Relaxed structures: R-3m AgScO2(01-12) on F-43m CdTe(100)

2 cells of AgScO2(01-12) on 2 of CdTe(100), with [01-1-1] along [001]; the film is strained by +2.0% and +1.0% in the plane and −1.1% along its normal. The learned potential PET-MAD placed the film on the substrate, for up to three pairs of terminations. DFT then relaxed up to 6 Å on each side of the interface, with the rest of the substrate held and the rest of the film rigid, and the same atoms of each slab alone.

The interface (14 Ag, 14 Cd, 28 O, 14 Sc and 14 Te atoms), relaxed in r2SCAN+rVV10:
84
Lattice="4.6152 4.6152 0 -4.6152 4.6152 0 0 0 53.76" pbc="T T F"
Te -0.323 2.311 7.49
Cd 2.305 2.304 7.454
Te 0.319 6.923 7.486
Cd 0 0.001 9.166
Cd 0 4.618 9.17
Te -2.309 4.63 10.816
Te 2.308 4.602 10.816
Cd -2.308 2.308 12.441
Cd 2.308 2.308 12.441
Te 0 2.308 14.073
Te 0 6.923 14.073
Cd 0 0 15.705
Cd 0 4.615 15.705
Te -2.308 4.615 17.336
Te 2.308 4.615 17.336
Cd -2.308 2.308 18.968
Cd 2.308 2.308 18.968
Te 0 2.308 20.6
Te 0 6.923 20.6
Cd 0 0 22.232
Cd 0 4.615 22.232
Te -2.287 4.656 23.848
Te 2.289 4.588 23.852
Cd 2.26 6.937 25.417
Cd -2.246 6.931 25.548
Te -0.049 1.915 27.046
Te 0.063 7.241 27.198
Cd 0.058 4.573 27.55
O -0.33 4.33 29.766
O -2.62 6.608 29.853
Sc 0.047 2.32 30.248
Sc -2.29 4.691 30.337
Ag -1.188 8.018 30.28
Ag 1.088 5.751 30.365
O 0.233 0.239 30.733
O -2.07 2.567 30.73
O 0.196 2.515 32.294
O -2.107 4.831 32.333
Sc 0.432 0.46 32.808
Sc -1.854 2.76 32.8
Ag 1.62 3.929 32.838
Ag -0.691 6.255 32.864
O 3.034 5.356 33.374
O 0.733 7.669 33.373
O 0.762 0.765 34.865
O -1.546 3.072 34.865
Ag 2.174 2.194 35.433
Ag -0.134 4.502 35.433
Sc 3.326 5.659 35.431
Sc 1.019 7.966 35.431
O 3.583 3.629 35.997
O 1.275 5.936 35.997
O -0.958 1.352 37.491
O -3.266 3.66 37.491
Ag 0.454 2.782 38.059
Sc 3.914 3.939 38.057
Ag -1.853 5.09 38.059
Sc 1.607 6.247 38.057
O 1.863 4.216 38.623
O -0.445 6.524 38.623
O 4.245 4.248 40.117
O 1.937 6.556 40.117
Ag 1.042 1.062 40.685
Ag -1.265 3.37 40.685
Sc 2.195 4.527 40.683
Sc -0.113 6.835 40.683
O 2.451 2.497 41.249
O 0.143 4.804 41.249
O 2.469 4.812 42.742
O 0.161 7.12 42.742
Ag -0.727 1.614 43.238
Ag -3.034 3.922 43.238
Sc 2.766 2.801 43.313
Sc 0.458 5.109 43.313
O 0.69 3.035 43.775
O -1.617 5.343 43.775
O 2.954 2.99 45.398
O 0.646 5.298 45.398
Sc 0.801 3.147 45.785
Ag 4.406 4.436 45.796
Sc -1.506 5.454 45.785
Ag 2.099 6.744 45.796
O 1.199 1.236 46.313
O -1.108 3.544 46.313

The strained slab of R-3m AgScO2(01-12) alone (14 Ag, 28 O and 14 Sc atoms), relaxed in r2SCAN+rVV10:
56
Lattice="4.6152 4.6152 0 -4.6152 4.6152 0 0 0 30.24" pbc="T T F"
O 1.994 2.003 6.873
O -0.313 4.311 6.873
Sc 0.081 2.399 7.39
Ag 3.4 3.41 7.41
Sc -2.226 4.707 7.39
Ag 1.093 5.717 7.409
O 0.235 0.242 7.773
O -2.073 2.55 7.773
O 0.19 2.506 9.401
O -2.117 4.814 9.4
Sc 0.423 0.432 9.86
Sc -1.885 2.739 9.86
Ag 1.607 3.922 9.941
Ag -0.701 6.23 9.941
O 3.027 5.343 10.432
O 0.72 7.651 10.432
O -1.562 3.05 11.927
O -3.87 5.357 11.927
Ag 2.158 2.172 12.494
Ag -0.15 4.479 12.494
Sc 3.31 5.636 12.493
Sc 1.003 7.944 12.493
O 3.567 3.606 13.058
O 1.259 5.914 13.058
O -0.974 1.33 14.553
O -3.282 3.638 14.553
Ag 0.438 2.759 15.12
Sc 3.898 3.917 15.119
Ag -1.869 5.067 15.12
Sc 1.591 6.224 15.119
O 1.847 4.194 15.684
O -0.461 6.502 15.684
O 1.921 6.533 17.179
O -0.386 8.841 17.179
Ag 1.026 1.04 17.746
Ag -1.281 3.347 17.746
Sc 2.179 4.505 17.745
Sc -0.129 6.812 17.745
O 2.435 2.474 18.31
O 0.127 4.782 18.31
O 2.453 4.79 19.804
O 0.145 7.097 19.804
Ag -0.742 1.592 20.299
Ag -3.05 3.899 20.299
Sc 2.75 2.778 20.375
Sc 0.443 5.086 20.375
O 0.674 3.013 20.836
O -1.633 5.32 20.836
O 2.938 2.968 22.46
O 0.63 5.276 22.46
Sc 0.785 3.124 22.846
Sc -1.522 5.432 22.846
Ag 4.39 4.414 22.858
Ag 2.083 6.721 22.858
O 1.183 1.213 23.374
O -1.124 3.521 23.374

The interface (14 Ag, 14 Cd, 28 O, 14 Sc and 14 Te atoms), relaxed in r2SCAN+rVV10:
84
Lattice="4.6152 4.6152 0 -4.6152 4.6152 0 0 0 56" pbc="T T F"
Te -0.024 2.299 7.139
Cd 0.002 0.595 9.21
Cd 0.013 4.02 9.2
Te -2.304 4.622 10.724
Te 2.309 4.622 10.735
Cd -2.283 6.926 12.379
Cd 2.286 6.935 12.381
Te 0 2.308 14.002
Te 0 6.923 14.002
Cd 0 0 15.633
Cd 0 4.615 15.633
Te -2.308 4.615 17.265
Te 2.308 4.615 17.265
Cd -2.308 2.308 18.897
Cd 2.308 2.308 18.897
Te 0 2.308 20.528
Te 0 6.923 20.528
Cd 0 0 22.16
Cd 0 4.615 22.16
Te -2.308 4.615 23.792
Te 2.308 4.615 23.792
Cd 2.309 2.31 25.395
Cd 2.329 6.897 25.439
Te -0.015 7.048 27.042
Te 0.037 2.473 27.056
Cd -4.06 4.822 28.549
Cd -0.532 4.858 28.657
Te -2.346 3.993 30.449
O 0.85 5.351 32.258
O -1.432 7.681 32.293
Sc -1.072 5.753 32.801
Sc 1.273 3.463 32.883
Ag 2.303 6.713 32.897
Ag -0.044 9.113 32.865
O -0.858 3.576 33.309
O -3.217 5.957 33.3
O -0.896 5.91 34.835
O 1.428 3.623 34.883
Sc -0.656 3.851 35.355
Ag 2.845 5.035 35.422
Sc -2.955 6.154 35.356
Ag 0.522 7.329 35.396
O -0.354 1.836 35.934
O -2.674 4.136 35.928
O -0.324 4.165 37.422
O -2.631 6.473 37.422
Sc -0.067 2.136 37.988
Sc -2.374 4.444 37.988
Ag 1.088 5.595 37.99
Ag -1.219 7.902 37.99
O -2.118 2.414 38.554
O -4.426 4.721 38.554
O 0.264 2.445 40.048
O -2.044 4.753 40.048
Sc -1.787 2.724 40.614
Ag 1.676 3.875 40.616
Sc -4.094 5.032 40.614
Ag -0.631 6.182 40.616
O 3.085 5.309 41.18
O 0.777 7.617 41.18
O -1.456 3.033 42.674
O -3.763 5.341 42.674
Ag -0.043 4.463 43.242
Sc 3.416 5.62 43.24
Ag -2.351 6.77 43.242
Sc 1.109 7.927 43.24
O 1.365 5.897 43.806
O -0.942 8.205 43.806
O -0.924 1.29 45.299
O -3.232 3.597 45.299
Ag 0.495 2.707 45.795
Ag -1.812 5.015 45.795
Sc 1.681 6.201 45.87
Sc -0.627 8.509 45.87
O 1.912 4.128 46.332
O -0.395 6.435 46.332
O 1.868 6.391 47.955
O -0.439 8.699 47.955
Sc 2.023 4.239 48.341
Sc -0.284 6.547 48.341
Ag -1.295 3.221 48.353
Ag -3.602 5.529 48.353
O 0.114 4.636 48.869
O -2.194 6.944 48.869
